Relaxed crystal structures

CdZnGeO4 (I212121), relaxed in r2SCAN:
{"group": "I2_12_12_1", "cell": {"a": 7.558, "b": 6.926, "c": 7.001}, "sites": [["Zn", "4a", 0.1722, 0, 0.25], ["Cd", "4b", 0.25, 0.5975, 0], ["Ge", "4c", 0, 0.25, 0.8998], ["O", "8d", 0.3017, 0.2479, 0.2334], ["O", "8d", 0.5109, 0.4662, 0.9685]]}

LiZn2GaO4 (Pc), relaxed in r2SCAN:
{"group": "Pn", "cell": {"a": 6.351, "b": 5.531, "c": 5.116, "beta": 89.89}, "sites": [["Li", "2a", 0.25, 0.3315, 0], ["Zn", "2a", 0.7513, 0.3366, 0.0012], ["Zn", "2a", 0.5006, 0.8343, 0.0014], ["Ga", "2a", 0.0004, 0.8325, 0.0038], ["O", "2a", 0.2615, 0.3267, 0.3863], ["O", "2a", 0.7398, 0.3271, 0.3878], ["O", "2a", 0.4997, 0.8503, 0.3878], ["O", "2a", 0.0011, 0.8308, 0.3662]]}

CdZnSiO4 (I212121), relaxed in PBEsol:
{"group": "I2_12_12_1", "cell": {"a": 7.405, "b": 7.025, "c": 6.696}, "sites": [["Zn", "4a", 0.1775, 0, 0.25], ["Cd", "4b", 0.25, 0.5876, 0], ["Si", "4c", 0, 0.25, 0.8965], ["O", "8d", 0.3143, 0.2416, 0.2396], ["O", "8d", 0.5067, 0.4456, 0.9686]]}

LiZn2GaO4 (Pmn21), relaxed in r2SCAN:
{"group": "Pmn2_1", "cell": {"a": 6.416, "b": 5.497, "c": 5.115}, "sites": [["Zn", "4b", 0.2485, 0.3309, 0], ["Li", "2a", 0.5, 0.8345, -0.0018], ["Ga", "2a", 0, 0.8332, 0.0015], ["O", "4b", 0.2625, 0.3268, 0.3865], ["O", "2a", 0.5, 0.849, 0.3848], ["O", "2a", 0, 0.8276, 0.3642]]}

LiZn2GaO4 (Cmc21), relaxed in r2SCAN:
{"group": "Cmc2_1", "cell": {"a": 6.4, "b": 10.964, "c": 5.118}, "sites": [["Zn", "8b", 0.2493, 0.0846, 0], ["Ga", "4a", 0, 0.333, 0.0018], ["Li", "4a", 0, 0.8327, -0.0022], ["O", "8b", 0.2608, 0.0872, 0.3865], ["O", "4a", 0, 0.3335, 0.3637], ["O", "4a", 0, 0.827, 0.3837]]}

LiZn2GaO4 (I-42m), relaxed in r2SCAN:
{"group": "I-42m", "cell": {"a": 4.509, "c": 8.867}, "sites": [["Ga", "2a", 0, 0, 0], ["Li", "2b", 0, 0, 0.5], ["Zn", "4d", 0, 0.5, 0.25], ["O", "8i", 0.2379, 0.2379, 0.1203]]}
